Relaxed structures from a DFT study of the intrinsic stacking fault on (111) in a random zinc-blende Zn0.5Cd0.5Se alloy

They can include metastable forms and reference structures, such as a clean host or a free molecule. Learned potentials proposed many of the starting structures, and made any amorphous part.

The alloy (36 Cd, 72 Se and 36 Zn atoms), relaxed in r2SCAN:
144
Lattice="12.5068 -7.2208 0 0 14.4416 0 0 -2.4069 20.4324" pbc="T T T"
Zn 2.013 8.378 0.289
Cd 4.125 -2.379 0.44
Zn 12.458 -2.363 0.41
Zn 10.465 1.135 0.355
Zn 2.081 1.252 0.446
Cd 4.16 4.842 0.419
Cd 6.244 8.415 0.376
Cd 0.01 12.029 0.431
Zn 10.475 -5.969 0.517
Zn 8.365 -2.416 0.479
Cd 6.264 1.193 0.484
Cd 8.427 4.763 0.512
Se 10.281 1.327 2.816
Se 2.066 8.458 2.766
Se 8.152 -2.403 2.925
Se 12.498 -2.354 2.857
Se 2.274 1.172 2.914
Se 10.441 -6.162 2.983
Se 6.217 8.213 3.001
Se 4.171 -2.274 3.088
Se 4.361 4.71 3.055
Se 0.009 12.216 3.073
Se 6.27 1.202 3.155
Se 8.361 4.759 3.167
Cd 10.323 -1.142 3.732
Zn 2.108 -1.133 3.793
Cd 0.086 2.389 3.772
Zn 4.212 2.386 3.849
Cd 12.456 2.456 3.792
Cd 2.181 6.018 3.786
Cd 8.309 -4.879 3.86
Zn 6.245 -1.168 3.876
Zn 8.318 2.388 3.88
Zn 6.314 5.943 3.907
Zn 10.395 5.976 3.897
Cd 4.175 9.635 3.868
Se 2.086 -1.219 6.234
Se 6.415 -1.316 6.348
Se 4.057 2.488 6.306
Se 10.346 -1.132 6.365
Se 8.388 2.286 6.36
Se 0.143 2.534 6.418
Se 12.356 2.483 6.432
Se 10.268 5.923 6.376
Se 2.227 6.04 6.435
Se 6.246 6.136 6.365
Se 8.307 -4.94 6.506
Se 4.322 9.563 6.518
Cd 4.241 -0.014 7.131
Cd 12.453 -7.22 7.167
Zn 6.352 -3.643 7.24
Zn 8.355 -0.04 7.244
Cd 6.26 3.634 7.19
Zn 10.303 3.579 7.243
Zn 8.3 7.147 7.245
Cd 10.425 -3.582 7.289
Zn 2.134 3.716 7.261
Cd 0.026 7.22 7.293
Zn 4.221 7.216 7.285
Cd 2.104 10.79 7.252
Se 6.473 -3.559 9.699
Se 8.453 -0.074 9.734
Se 10.207 3.475 9.733
Se 2.068 3.823 9.746
Se 8.327 7.049 9.715
Se 0.01 -0.041 9.792
Se 4.183 0.005 9.758
Se 6.153 3.761 9.832
Se 4.059 7.17 9.758
Se 10.498 -3.439 9.918
Se 12.505 0.004 9.925
Se 2.09 10.625 9.885
Cd 10.377 -5.981 10.614
Cd 4.245 -2.479 10.618
Zn 10.426 1.144 10.594
Cd 6.333 1.249 10.616
Cd 2.092 1.339 10.635
Zn 8.252 4.75 10.621
Cd 12.4 4.676 10.621
Cd 6.232 8.407 10.628
Zn 8.416 -2.376 10.667
Zn 0.04 4.896 10.718
Zn 4.111 4.879 10.67
Zn 2.07 8.304 10.681
Se 10.567 1.078 13.064
Se 8.188 4.758 13.101
Se 10.355 -5.847 13.243
Se 8.324 -2.537 13.158
Se 4.283 -2.427 13.246
Se 6.308 1.369 13.243
Se 0.007 4.817 13.201
Se 4.134 4.847 13.171
Se 2.063 8.23 13.157
Se 0.005 12.03 13.246
Se 2.12 1.435 13.271
Se 6.038 8.499 13.277
Cd 12.497 -7.125 14.04
Zn 10.446 -3.526 14.02
Cd 8.387 -0.041 14.049
Cd 10.348 3.527 14.035
Zn 6.155 3.68 14.033
Zn 0.023 7.146 14.028
Zn 4.093 7.167 14.037
Cd 8.237 7.239 14.019
Zn 6.259 -3.604 14.06
Cd 4.206 0.059 14.113
Zn 2.077 3.755 14.066
Cd 2.139 10.712 14.081
Se 6.178 -3.51 16.526
Se 10.552 -3.486 16.499
Se 12.498 0.009 16.541
Se 6.058 3.568 16.53
Se 2.034 3.766 16.543
Se 4.023 7.134 16.512
Se 8.325 7.197 16.64
Se 4.282 -0.053 16.745
Se 0.018 -0.004 16.658
Se 8.348 0.157 16.681
Se 10.439 3.432 16.669
Se 2.234 10.7 16.729
Zn 6.263 1.245 17.422
Zn 4.085 4.825 17.369
Zn 0.016 4.905 17.418
Zn 2.053 8.329 17.411
Cd 6.141 8.442 17.402
Zn 4.185 -2.41 17.473
Cd 8.36 -2.361 17.469
Zn 10.471 1.123 17.451
Cd 2.137 1.291 17.501
Cd 8.27 4.699 17.474
Cd 0.055 11.966 17.522
Cd 10.42 -5.929 17.55
Se 4.047 4.877 19.837
Se 12.488 -2.446 19.927
Se 4.052 -2.312 19.935
Se 10.472 1.021 19.91
Se 6.291 1.232 19.88
Se 2.078 8.28 19.88
Se 6.354 -5.917 20.037
Se 8.447 -2.503 20.104
Se 1.945 1.192 20.139
Se 8.51 4.855 20.097
Se 10.411 -6.003 20.209
Se 0.014 -2.268 20.157

The alloy (36 Cd, 72 Se and 36 Zn atoms), relaxed in r2SCAN:
144
Lattice="12.5068 -7.2208 0 0 14.4416 0 2.0845 1.2035 20.4366" pbc="T T T"
Zn 2.01 8.368 0.288
Zn 12.46 -2.375 0.416
Zn 10.457 1.122 0.353
Cd 4.152 4.839 0.431
Cd 12.51 4.804 0.418
Cd 6.241 8.401 0.362
Cd 4.126 12.076 0.429
Zn 10.47 -5.974 0.515
Zn 8.373 -2.415 0.479
Cd 6.271 1.177 0.493
Zn 2.091 1.25 0.452
Cd 8.419 4.774 0.493
Se 10.273 1.311 2.815
Se 2.06 8.448 2.765
Se 8.157 -2.395 2.924
Se 12.499 -2.365 2.863
Se 2.273 1.179 2.919
Se 6.22 8.206 2.989
Se 10.435 8.278 2.98
Se 4.349 4.709 3.066
Se 12.515 4.995 3.061
Se 4.169 12.176 3.078
Se 6.267 1.202 3.161
Se 8.355 4.761 3.151
Cd 12.585 -4.839 3.789
Cd 10.333 -1.153 3.753
Cd 12.447 2.454 3.772
Cd 2.172 6.016 3.807
Cd 4.178 9.636 3.835
Cd 8.305 9.57 3.849
Zn 2.104 13.314 3.785
Zn 6.244 -1.169 3.875
Zn 4.212 2.386 3.864
Zn 8.317 2.394 3.873
Zn 6.307 5.939 3.904
Zn 10.393 5.971 3.884
Se 2.079 13.25 6.224
Se 6.42 -1.309 6.344
Se 4.064 2.494 6.324
Se 12.638 -4.678 6.439
Se 10.363 -1.144 6.386
Se 8.389 2.299 6.353
Se 12.351 2.497 6.411
Se 10.262 5.924 6.36
Se 6.234 6.135 6.36
Se 2.216 6.05 6.456
Se 8.303 9.525 6.494
Se 4.326 9.576 6.484
Cd 4.247 -0.016 7.134
Zn 8.368 -0.028 7.216
Cd 6.268 3.641 7.221
Zn 10.306 3.584 7.246
Zn 8.293 7.166 7.194
Cd 12.434 7.225 7.17
Cd 2.108 10.806 7.196
Zn 6.341 10.808 7.243
Cd 12.53 0.034 7.317
Zn 2.133 3.717 7.271
Zn 4.216 7.242 7.272
Cd 10.414 -3.588 7.35
Se 8.465 -0.055 9.7
Se 10.217 3.485 9.741
Se 8.318 7.078 9.651
Se 4.054 7.226 9.745
Se 6.443 10.889 9.704
Se 4.19 -0.018 9.762
Se 2.072 3.826 9.755
Se 12.485 7.177 9.798
Se 2.096 10.652 9.823
Se 6.182 3.769 9.869
Se 10.462 -3.455 9.988
Se 12.497 0.069 9.952
Cd 6.342 1.232 10.604
Cd 2.085 1.315 10.597
Cd 12.423 4.67 10.624
Zn 8.292 4.815 10.595
Zn 4.126 4.935 10.618
Cd 6.253 8.407 10.639
Zn 8.362 -2.33 10.658
Zn 12.535 -2.281 10.661
Zn 10.392 1.163 10.652
Zn 2.076 8.375 10.703
Cd 10.343 8.423 10.678
Cd 4.221 11.951 10.678
Se 8.117 -2.328 13.141
Se 12.488 -2.243 13.117
Se 10.4 1.056 13.148
Se 4.201 5.037 13.093
Se 8.39 4.981 13.061
Se 2.114 1.218 13.229
Se 6.368 1.185 13.232
Se 12.656 4.65 13.25
Se 2.094 8.411 13.193
Se 6.232 8.443 13.299
Se 10.262 8.359 13.315
Se 4.148 11.836 13.313
Cd 10.335 -3.519 13.964
Zn 8.336 -0.019 14.023
Zn 12.536 0.056 13.984
Cd 10.395 3.556 14.049
Cd 2.109 3.726 14.019
Cd 6.292 3.701 14.024
Zn 4.147 7.316 14.043
Cd 4.23 -0.089 14.117
Cd 12.488 7.142 14.078
Zn 8.229 7.22 14.093
Zn 2.119 10.704 14.123
Zn 6.221 10.787 14.079
Se 8.256 0.081 16.496
Se 12.632 0.105 16.471
Se 4.114 7.34 16.528
Se 6.143 10.737 16.549
Se 10.421 -3.61 16.598
Se 2.109 3.611 16.633
Se 8.142 7.133 16.573
Se 2.088 10.806 16.612
Se 6.367 3.553 16.673
Se 10.413 3.757 16.683
Se 12.547 7.037 16.713
Se 4.32 -0.135 16.758
Cd 8.255 -2.385 17.432
Zn 6.276 1.206 17.45
Cd 10.439 1.228 17.444
Cd 10.362 8.327 17.431
Zn 6.161 8.409 17.364
Zn 2.098 8.47 17.43
Zn 4.159 11.926 17.431
Cd 2.152 1.152 17.54
Zn 12.547 4.715 17.459
Zn 8.33 4.819 17.455
Cd 4.237 4.877 17.506
Cd 12.511 -2.323 17.553
Se 6.123 8.476 19.836
Se 6.144 1.309 19.918
Se 12.545 4.62 19.919
Se 8.361 4.827 19.902
Se 2.061 8.368 19.937
Se 4.167 11.885 19.898
Se 8.443 -2.309 20.057
Se 10.53 1.098 20.085
Se 4.031 4.795 20.138
Se 10.595 8.472 20.069
Se 12.499 -2.398 20.209
Se 2.104 1.346 20.171

The alloy (36 Cd, 72 Se and 36 Zn atoms), relaxed in r2SCAN:
144
Lattice="12.5068 -7.2208 0 0 14.4416 0 -2.0845 1.2035 20.4352" pbc="T T T"
Zn 10.458 1.12 0.35
Zn 2.016 8.369 0.286
Cd 4.122 -2.38 0.43
Cd 4.148 4.829 0.423
Zn -0.043 4.853 0.418
Cd 6.239 8.395 0.377
Cd 0.003 12.033 0.413
Zn 10.463 -5.978 0.521
Zn 8.363 -2.414 0.477
Cd 6.273 1.176 0.485
Zn 2.073 1.255 0.451
Cd 8.417 4.769 0.5
Se 10.279 1.317 2.81
Se 2.075 8.45 2.761
Se 8.16 -2.4 2.926
Se 2.272 1.179 2.916
Se -0.005 4.861 2.864
Se 6.221 8.206 3.005
Se 10.431 8.283 2.984
Se 4.174 -2.269 3.079
Se 4.354 4.711 3.059
Se 0.008 12.22 3.055
Se 6.269 1.199 3.154
Se 8.356 4.763 3.154
Cd 10.332 -1.145 3.749
Zn 2.107 -1.13 3.779
Cd 0.079 2.384 3.78
Cd 2.176 6.018 3.802
Cd -0.047 9.676 3.759
Zn 6.249 -1.172 3.876
Zn 4.215 2.389 3.855
Zn 8.316 2.394 3.862
Zn 6.31 5.936 3.917
Zn 10.394 5.977 3.882
Cd 4.181 9.641 3.856
Cd 8.302 9.57 3.875
Se 2.092 -1.203 6.218
Se 6.429 -1.313 6.347
Se 8.389 2.309 6.338
Se 4.067 2.502 6.313
Se 10.356 -1.13 6.383
Se 0.135 2.532 6.428
Se 10.265 5.933 6.357
Se 2.208 6.047 6.449
Se 6.235 6.126 6.376
Se -0.136 9.713 6.398
Se 8.293 9.517 6.524
Se 4.323 9.579 6.506
Cd 4.257 -0.008 7.109
Zn 8.363 -0.007 7.216
Cd 6.269 3.628 7.242
Zn 10.323 3.584 7.201
Zn 8.294 7.153 7.227
Cd 2.107 10.809 7.233
Cd -0.056 14.434 7.161
Zn 6.336 -3.629 7.279
Cd 10.423 -3.583 7.316
Zn 2.13 3.714 7.263
Zn 4.207 7.235 7.266
Cd 0.019 7.254 7.323
Se 6.437 -3.535 9.746
Se 4.213 0.006 9.733
Se 8.462 -0.008 9.699
Se 10.252 3.482 9.683
Se 2.072 3.817 9.747
Se 8.334 7.045 9.692
Se 4.034 7.211 9.734
Se 0.019 14.376 9.786
Se 6.191 3.74 9.892
Se 2.094 10.663 9.863
Se 10.495 -3.442 9.95
Se -0.015 7.292 9.96
Zn 8.41 -2.297 10.592
Zn 10.4 1.198 10.65
Cd 2.109 1.312 10.598
Zn 8.332 4.744 10.59
Zn 4.126 4.918 10.605
Cd 6.237 8.388 10.602
Cd 10.388 8.433 10.614
Cd 6.332 1.215 10.705
Zn 0.049 4.944 10.679
Zn 2.07 8.371 10.712
Cd -0.1 11.889 10.669
Cd 4.204 12.005 10.704
Se 8.281 -2.214 13.058
Se 8.504 4.671 13.056
Se 0.054 5.017 13.143
Se 4.192 4.986 13.074
Se 10.432 -6.019 13.243
Se 2.197 1.188 13.232
Se 10.402 1.202 13.155
Se 2.065 8.436 13.202
Se 6.245 1.058 13.346
Se 6.105 8.363 13.251
Se -0.046 11.832 13.308
Se 3.959 12.093 13.339
Cd 6.213 -3.551 14.019
Cd 10.403 -3.485 13.957
Zn 8.392 0.043 14.042
Cd 6.266 3.626 14.006
Zn -0.022 7.331 13.996
Zn 4.14 -0.008 14.108
Zn 10.419 3.498 14.086
Cd 2.133 3.68 14.086
Cd 8.299 7.11 14.052
Zn 4.059 7.24 14.056
Zn 2.015 10.752 14.079
Cd 0.058 14.352 14.113
Se 8.48 0.084 16.512
Se 3.968 7.144 16.543
Se -0.058 7.353 16.493
Se 10.438 -3.611 16.586
Se 4.067 0.09 16.567
Se 10.397 3.589 16.581
Se 1.944 10.723 16.55
Se 6.262 10.821 16.641
Se 2.194 3.555 16.718
Se 6.25 3.775 16.654
Se 8.368 7.028 16.685
Se 0.142 14.306 16.756
Cd 6.281 1.247 17.427
Zn 10.446 1.258 17.427
Zn 4.171 4.833 17.442
Cd 6.188 8.308 17.44
Zn 1.986 8.401 17.363
Zn -0.036 11.924 17.419
Cd 4.066 12.036 17.422
Zn 2.084 1.208 17.491
Zn 8.37 4.719 17.466
Cd 0.041 4.891 17.479
Cd 10.476 8.378 17.513
Cd 8.361 -2.346 17.586
Se 1.956 8.469 19.833
Se 10.405 1.153 19.933
Se 1.961 1.305 19.947
Se 8.376 4.622 19.919
Se 4.197 4.827 19.892
Se -0.011 11.884 19.888
Se 4.269 -2.32 20.055
Se 6.363 1.099 20.077
Se -0.147 4.796 20.119
Se 6.421 8.465 20.074
Se 10.429 -5.87 20.15
Se 8.33 -2.398 20.23

The alloy (36 Cd, 72 Se and 36 Zn atoms), relaxed in r2SCAN:
144
Lattice="12.5068 -7.2208 0 0 14.4416 0 2.0845 1.2035 20.4356" pbc="T T T"
Zn 2.003 8.373 0.312
Zn 12.455 -2.373 0.398
Zn 10.45 1.123 0.368
Zn 2.07 1.238 0.439
Cd 4.107 4.812 0.445
Cd 12.501 4.785 0.396
Cd 6.228 8.394 0.352
Cd 4.152 12.054 0.446
Zn 10.468 -5.972 0.515
Zn 8.389 -2.412 0.482
Cd 6.247 1.151 0.477
Cd 8.376 4.748 0.49
Se 12.501 -2.365 2.845
Se 10.276 1.318 2.827
Se 2.058 8.46 2.787
Se 8.17 -2.397 2.925
Se 2.269 1.175 2.906
Se 12.509 4.994 3.042
Se 6.216 8.211 2.989
Se 10.438 8.286 2.979
Se 6.264 1.196 3.15
Se 4.341 4.705 3.072
Se 8.344 4.758 3.147
Se 4.181 12.169 3.088
Cd 12.59 -4.835 3.782
Cd 10.342 -1.15 3.751
Cd 12.446 2.466 3.796
Cd 2.164 6.019 3.804
Zn 2.103 13.305 3.763
Zn 6.256 -1.17 3.877
Zn 4.208 2.38 3.857
Zn 8.308 2.392 3.87
Zn 6.303 5.943 3.901
Zn 10.386 5.973 3.863
Cd 4.181 9.635 3.867
Cd 8.304 9.567 3.856
Se 2.082 13.234 6.203
Se 6.436 -1.309 6.347
Se 4.056 2.488 6.315
Se 10.254 5.928 6.34
Se 12.642 -4.676 6.429
Se 10.37 -1.132 6.383
Se 8.38 2.305 6.35
Se 12.357 2.508 6.436
Se 6.231 6.132 6.361
Se 2.213 6.049 6.451
Se 8.311 9.521 6.503
Se 4.333 9.581 6.517
Cd 4.247 -0.026 7.106
Cd 12.438 7.218 7.126
Zn 8.378 -0.016 7.222
Cd 6.252 3.638 7.222
Zn 10.296 3.596 7.232
Zn 8.291 7.159 7.204
Cd 2.115 10.814 7.241
Cd 10.424 -3.577 7.34
Cd 12.535 0.036 7.326
Zn 2.134 3.718 7.269
Zn 4.212 7.234 7.274
Zn 6.361 10.814 7.261
Se 4.193 -0.025 9.73
Se 8.5 -0.027 9.706
Se 10.198 3.514 9.723
Se 8.319 7.065 9.665
Se 4.045 7.205 9.746
Se 12.493 7.169 9.748
Se 6.495 10.907 9.725
Se 2.076 3.821 9.758
Se 6.147 3.745 9.872
Se 2.117 10.684 9.873
Se 10.504 -3.432 9.976
Se 12.521 0.076 9.96
Cd 6.343 1.206 10.597
Zn 10.434 1.213 10.633
Cd 2.085 1.302 10.56
Cd 12.404 4.684 10.614
Zn 8.246 4.791 10.599
Cd 6.238 8.411 10.596
Cd 10.367 8.441 10.613
Zn 8.425 -2.301 10.663
Zn 12.566 -2.274 10.689
Zn 4.112 4.921 10.659
Zn 2.094 8.387 10.703
Cd 4.272 11.971 10.695
Se 8.365 -2.227 13.148
Se 10.539 1.21 13.122
Se 8.146 4.862 13.068
Se 4.116 4.99 13.146
Se 12.566 -2.204 13.153
Se 6.262 1.043 13.22
Se 2.08 1.156 13.184
Se 12.49 4.631 13.243
Se 6.11 8.379 13.244
Se 10.368 8.412 13.237
Se 2.128 8.463 13.188
Se 4.35 11.898 13.331
Zn 10.463 -1.126 13.913
Cd 12.501 -4.699 14.003
Zn 12.573 2.319 14.023
Cd 4.196 2.48 13.991
Zn 2.094 6.146 14.023
Zn 6.193 6.05 14.016
Zn 6.289 -1.232 14.112
Cd 8.356 2.401 14.055
Cd 10.347 5.919 14.087
Zn 4.144 9.568 14.114
Cd 8.24 9.72 14.054
Cd 2.134 13.124 14.108
Se 10.404 -1.191 16.378
Se 12.639 2.398 16.513
Se 6.394 6.084 16.509
Se 2.107 6.182 16.501
Se 12.507 -4.8 16.624
Se 6.079 -1.131 16.584
Se 4.255 2.396 16.622
Se 4.157 9.604 16.595
Se 8.213 2.445 16.699
Se 10.443 5.782 16.72
Se 8.193 9.564 16.691
Se 2.068 13.068 16.753
Cd 8.274 -2.345 17.422
Cd 10.448 1.225 17.437
Zn 8.306 4.791 17.449
Zn 6.164 8.393 17.397
Zn 2.113 8.465 17.437
Zn 4.161 11.951 17.435
Cd 12.513 -2.324 17.517
Cd 2.119 1.161 17.524
Zn 6.209 1.205 17.45
Zn 12.528 4.668 17.453
Cd 4.222 4.893 17.454
Cd 10.398 8.32 17.472
Se 6.11 1.278 19.92
Se 12.515 4.611 19.918
Se 8.313 4.806 19.901
Se 2.058 8.38 19.947
Se 6.099 8.454 19.87
Se 4.186 11.887 19.907
Se 8.471 -2.311 20.05
Se 10.53 1.1 20.084
Se 4.002 4.776 20.094
Se 10.595 8.457 20.103
Se 12.499 -2.401 20.178
Se 2.086 1.332 20.158

The alloy (36 Cd, 72 Se and 36 Zn atoms), relaxed in r2SCAN:
144
Lattice="12.5068 -7.2208 0 0 14.4416 0 -2.0845 1.2035 20.4362" pbc="T T T"
Zn 2.013 8.37 0.327
Cd 4.149 -2.395 0.425
Zn 10.45 1.141 0.353
Cd 4.129 4.824 0.405
Zn -0.042 4.852 0.418
Cd 6.243 8.387 0.362
Cd -0.027 12.021 0.407
Zn 10.459 -5.979 0.497
Zn 8.382 -2.416 0.481
Cd 6.258 1.191 0.481
Zn 2.062 1.255 0.453
Cd 8.36 4.784 0.513
Se 10.281 1.33 2.819
Se 2.068 8.456 2.798
Se 8.168 -2.397 2.925
Se 2.261 1.18 2.916
Se -0.006 4.857 2.861
Se 4.346 4.704 3.042
Se 6.217 8.21 2.994
Se 10.423 8.281 2.963
Se 4.182 -2.272 3.076
Se 0.001 12.218 3.052
Se 6.263 1.204 3.153
Se 8.338 4.765 3.158
Cd 10.338 -1.138 3.744
Zn 2.108 -1.136 3.763
Cd 0.065 2.38 3.778
Cd 2.176 6.011 3.802
Cd -0.054 9.687 3.797
Zn 6.253 -1.169 3.871
Zn 4.205 2.386 3.854
Zn 8.311 2.394 3.868
Zn 6.292 5.943 3.908
Zn 10.385 5.977 3.867
Cd 4.186 9.643 3.873
Cd 8.302 9.571 3.862
Se 2.094 13.229 6.204
Se 6.438 -1.313 6.343
Se 8.386 2.308 6.346
Se 4.056 2.491 6.312
Se 10.254 5.929 6.341
Se 10.367 -1.128 6.378
Se 0.136 2.535 6.424
Se 2.221 6.048 6.449
Se 6.228 6.133 6.365
Se -0.143 9.726 6.437
Se 8.312 9.524 6.508
Se 4.335 9.582 6.525
Cd 4.256 -0.023 7.104
Cd -0.062 14.428 7.122
Zn 8.373 -0.013 7.218
Cd 6.256 3.634 7.216
Zn 10.303 3.596 7.23
Zn 8.289 7.161 7.204
Zn 6.361 -3.628 7.275
Cd 10.432 -3.575 7.328
Zn 2.129 3.719 7.265
Cd 0.032 7.249 7.316
Zn 4.213 7.237 7.287
Cd 2.116 10.813 7.253
Se 6.492 -3.542 9.741
Se 4.207 -0.029 9.729
Se 8.481 -0.018 9.701
Se 10.203 3.511 9.72
Se 8.316 7.066 9.664
Se -0.003 14.369 9.743
Se 2.062 3.824 9.752
Se 4.042 7.205 9.759
Se 6.15 3.746 9.864
Se 2.109 10.673 9.886
Se 10.512 -3.441 9.964
Se 0.011 7.279 9.951
Cd 2.094 1.302 10.526
Zn 8.441 -2.299 10.634
Cd 6.333 1.221 10.635
Zn 10.434 1.201 10.606
Zn 8.251 4.79 10.589
Zn 4.107 4.909 10.64
Cd 6.239 8.4 10.625
Cd 10.381 8.429 10.591
Cd -0.106 11.895 10.642
Zn 0.049 4.942 10.719
Zn 2.077 8.374 10.715
Cd 4.262 11.968 10.703
Se 8.408 -2.214 13.112
Se 2.088 1.159 13.146
Se 10.546 1.195 13.09
Se 8.161 4.86 13.055
Se 4.105 4.957 13.123
Se 0.047 5.008 13.194
Se 2.093 8.44 13.2
Se 10.387 8.398 13.214
Se 6.245 1.076 13.261
Se 6.119 8.348 13.279
Se -0.026 11.842 13.274
Se 4.334 11.9 13.341
Cd 8.265 -4.708 13.99
Zn 6.329 -1.247 14.03
Zn 10.466 -1.099 13.977
Cd 8.392 2.401 14.028
Cd 0.007 2.494 14.01
Zn 6.178 5.985 14.004
Zn 2.111 6.116 14.034
Cd 4.153 2.478 14.073
Cd 10.342 5.925 14.118
Zn 0.03 9.527 14.057
Zn 4.123 9.546 14.076
Cd 2.116 13.151 14.111
Se 6.251 -1.205 16.473
Se 10.443 -1.025 16.471
Se 6.279 5.785 16.495
Se 2.224 6.094 16.518
Se 4.028 9.53 16.54
Se 8.33 -4.793 16.614
Se 0.082 2.397 16.638
Se 0 9.6 16.558
Se 8.481 2.429 16.668
Se 4.031 2.453 16.717
Se 1.894 13.312 16.748
Se 10.388 5.849 16.755
Zn 4.174 4.818 17.39
Cd 0.04 4.902 17.443
Cd 6.215 8.287 17.397
Zn 2.011 8.409 17.374
Cd 4.109 12.026 17.412
Cd 8.382 -2.331 17.548
Zn 2.03 1.232 17.512
Cd 6.261 1.235 17.465
Zn 10.487 1.24 17.46
Zn 8.319 4.732 17.466
Cd 10.445 8.384 17.515
Zn -0.04 11.929 17.462
Se 1.944 8.477 19.847
Se 8.315 4.646 19.925
Se 4.172 4.831 19.852
Se -0.013 11.882 19.931
Se 4.302 -2.328 20.047
Se 10.406 1.16 19.965
Se 1.945 1.3 19.968
Se 6.421 8.459 20.037
Se 6.355 1.105 20.11
Se -0.162 4.789 20.089
Se 10.424 -5.88 20.153
Se 8.34 -2.398 20.2

The alloy (36 Cd, 72 Se and 36 Zn atoms), relaxed in r2SCAN:
144
Lattice="12.5068 -7.2208 0 0 14.4416 0 0 -2.4069 20.4325" pbc="T T T"
Zn 2.01 8.415 0.317
Cd 4.144 -2.386 0.417
Zn 12.463 -2.353 0.416
Zn 2.078 1.222 0.436
Zn 10.462 1.161 0.373
Cd 4.151 4.838 0.399
Cd 12.5 4.804 0.411
Cd 6.24 8.412 0.408
Zn 10.473 -5.992 0.516
Zn 8.374 -2.408 0.462
Cd 6.256 1.15 0.508
Cd 8.398 4.754 0.477
Se 10.28 1.34 2.83
Se 2.07 8.478 2.791
Se 8.16 -2.392 2.915
Se 12.503 -2.348 2.864
Se 2.27 1.166 2.904
Se 10.442 -6.166 2.979
Se 4.353 4.712 3.044
Se 6.222 8.217 3.028
Se 4.181 -2.27 3.068
Se 8.349 4.763 3.139
Se 0.003 12.217 3.051
Se 6.264 1.199 3.17
Cd 10.329 -1.136 3.737
Zn 2.109 -1.14 3.769
Cd 0.086 2.391 3.767
Zn 4.204 2.39 3.845
Cd 12.454 2.469 3.809
Cd 2.184 6.028 3.79
Cd 8.322 -4.863 3.858
Zn 6.25 -1.174 3.881
Zn 8.31 2.403 3.875
Zn 6.305 5.936 3.908
Zn 10.386 5.971 3.876
Cd 4.185 9.652 3.883
Se 2.091 -1.218 6.206
Se 4.053 2.494 6.304
Se 6.43 -1.311 6.351
Se 10.364 -1.119 6.371
Se 8.38 2.311 6.354
Se 0.132 2.538 6.417
Se 12.358 2.511 6.447
Se 10.255 5.928 6.352
Se 2.219 6.052 6.441
Se 6.231 6.13 6.367
Se 8.317 -4.923 6.505
Se 4.335 9.585 6.532
Cd 12.449 -7.23 7.127
Cd 4.245 -0.015 7.108
Zn 8.37 -0.014 7.219
Cd 6.248 3.635 7.223
Zn 10.295 3.597 7.244
Zn 8.288 7.157 7.213
Zn 6.369 -3.63 7.269
Cd 10.428 -3.565 7.318
Zn 2.125 3.719 7.252
Zn 4.212 7.235 7.281
Cd 0.032 7.252 7.317
Cd 2.114 10.81 7.263
Se 6.511 -3.548 9.733
Se 4.178 -0.02 9.733
Se 8.48 -0.024 9.702
Se 10.192 3.506 9.735
Se 2.057 3.817 9.738
Se 8.311 7.058 9.676
Se 0.004 -0.079 9.751
Se 4.042 7.199 9.753
Se 6.138 3.736 9.871
Se 2.114 10.666 9.895
Se 10.501 -3.424 9.954
Se 0.012 7.286 9.952
Cd 10.384 -5.998 10.552
Cd 6.324 1.203 10.618
Zn 10.428 1.193 10.618
Cd 2.075 1.315 10.58
Cd 12.398 4.661 10.641
Zn 8.234 4.78 10.61
Zn 4.092 4.904 10.635
Cd 6.231 8.401 10.624
Cd 4.282 -2.477 10.663
Zn 8.434 -2.291 10.668
Zn 0.05 4.941 10.69
Zn 2.086 8.366 10.726
Se 10.531 1.172 13.102
Se 8.124 4.843 13.082
Se 4.073 4.953 13.115
Se 10.394 -6.008 13.173
Se 8.39 -2.206 13.154
Se 6.233 1.044 13.242
Se 2.066 1.192 13.205
Se 0.046 4.998 13.157
Se 2.108 8.424 13.216
Se 4.372 -2.551 13.296
Se 12.483 4.594 13.274
Se 6.094 8.366 13.276
Cd 8.26 -4.722 13.978
Cd 2.151 -1.313 14.009
Zn 10.488 -1.135 13.98
Cd 8.364 2.368 14.037
Zn 6.125 6.009 13.986
Cd 10.338 5.953 14.013
Zn 0.032 9.486 14.043
Cd 12.479 -4.696 14.08
Zn 6.301 -1.243 14.109
Cd 4.185 2.481 14.074
Zn 2.077 6.095 14.051
Zn 4.111 9.579 14.108
Se 10.56 -1.183 16.479
Se 12.493 2.217 16.536
Se 6.114 5.921 16.469
Se 2.088 6.011 16.547
Se 8.302 -4.786 16.6
Se 2.167 -1.233 16.641
Se 6.138 -1.167 16.581
Se 10.413 6.008 16.632
Se 3.974 9.694 16.578
Se 8.387 2.199 16.678
Se 4.322 2.492 16.713
Se 0.018 2.585 16.709
Zn 4.148 -2.405 17.429
Zn 10.474 1.09 17.4
Zn 6.281 1.156 17.431
Zn 4.106 4.847 17.404
Zn 2.042 8.353 17.385
Cd 6.139 8.403 17.391
Cd 8.364 -2.31 17.465
Cd 2.141 1.245 17.526
Cd 8.274 4.726 17.461
Zn 0.038 4.914 17.462
Cd 0.029 11.924 17.473
Cd 10.421 -5.98 17.594
Se 4.051 -2.321 19.903
Se 10.453 1.026 19.871
Se 6.267 1.174 19.888
Se 4.032 4.897 19.872
Se 2.078 8.303 19.862
Se 6.373 -5.935 20.028
Se 12.49 -2.417 19.97
Se 8.459 -2.486 20.103
Se 0.006 -2.28 20.116
Se 8.495 4.857 20.09
Se 10.421 -6.018 20.242
Se 1.934 1.168 20.158
